Relaxed structures: P4/mmm MnPd(001) on P4/mmm Ba2Nb5O9(001)

1 cell of MnPd(001) on 1 of Ba2Nb5O9(001), with [1-10] along [100]; the film is strained by +3.7% and +3.7% in the plane and −4.1% along its normal. The learned potential PET-MAD placed the film on the substrate, for up to three pairs of terminations. DFT then relaxed up to 6 Å on each side of the interface, with the rest of the substrate held and the rest of the film rigid, and the same atoms of each slab alone.

The interface (2 Ba, 8 Mn, 5 Nb, 9 O and 8 Pd atoms), relaxed in r2SCAN+rVV10:
32
Lattice="4.1681 0 0 0 4.1681 0 0 0 38.4" pbc="T T F"
O 2.078 2.077 7.096
Ba 0.007 4.166 7.227
Nb 2.084 2.082 9.073
O 4.167 2.082 9.056
O 2.086 4.165 9.056
O 2.082 2.081 11.047
Ba 0.001 4.167 11.196
O 0 2.081 13.065
O 2.084 4.165 13.065
Nb 2.084 2.082 13.197
Nb 0 2.081 15.179
O 0 4.165 15.189
Nb 2.084 4.165 15.175
Nb 2.085 2.081 17.238
O 0.001 2.081 17.275
O 2.083 4.165 17.273
Mn 2.085 4.162 19.332
Mn 0.001 2.078 19.351
Pd 2.085 2.077 20.99
Pd 0.001 4.162 21.043
Mn 0.002 2.077 22.748
Mn 2.086 4.161 22.748
Pd 2.086 2.077 24.475
Pd 0.002 4.161 24.475
Mn 0.002 2.077 26.201
Mn 2.086 4.161 26.201
Pd 2.086 2.077 27.927
Pd 0.002 4.161 27.927
Mn 0.002 2.077 29.653
Mn 2.086 4.161 29.653
Pd 2.086 2.077 31.38
Pd 0.002 4.161 31.38

The strained slab of P4/mmm MnPd(001) alone (8 Mn and 8 Pd atoms), relaxed in r2SCAN+rVV10:
16
Lattice="4.1681 0 0 0 4.1681 0 0 0 25.6" pbc="T T F"
Mn 0.003 2.076 6.731
Mn 2.087 4.16 6.731
Pd 2.087 2.076 8.434
Pd 0.003 4.16 8.434
Mn 0.003 2.076 10.21
Mn 2.087 4.16 10.21
Pd 2.087 2.076 11.937
Pd 0.003 4.16 11.937
Mn 0.003 2.076 13.663
Mn 2.087 4.16 13.663
Pd 2.087 2.076 15.389
Pd 0.003 4.16 15.389
Mn 0.003 2.076 17.115
Mn 2.087 4.16 17.115
Pd 2.087 2.076 18.842
Pd 0.003 4.16 18.842
